Relaxed structures from a DFT study of gaseous GaF2Br; name: bromodifluorogallium

They can include metastable forms and fragments. An ion may have rearranged or come apart. Learned potentials proposed many of the starting structures.

The neutral form of GaF2Br (1 Br, 2 F and 1 Ga atoms, singlet), relaxed in ωB97X-D3(BJ):
4
pbc="F F F"
Ga 0.088 0.04 -0.012
F 0.487 1.09 -1.333
F 1.365 -0.277 1.119
Br -1.941 -0.853 0.226

The cation of GaF2Br (1 Br, 2 F and 1 Ga atoms, charge +1, doublet), relaxed in ωB97X-D3(BJ):
4
pbc="F F F"
Ga 0.355 0.165 -0.023
F 0.285 1.137 -1.41
F 1.231 -0.43 1.299
Br -1.871 -0.873 0.135

The anion of GaF2Br (1 Br, 2 F and 1 Ga atoms, charge -1, doublet), relaxed in ωB97X-D3(BJ):
4
pbc="F F F"
Ga 0.332 -0.217 -0.426
F 0.309 1.577 -0.728
F 1.304 -0.458 1.092
Br -1.945 -0.902 0.062
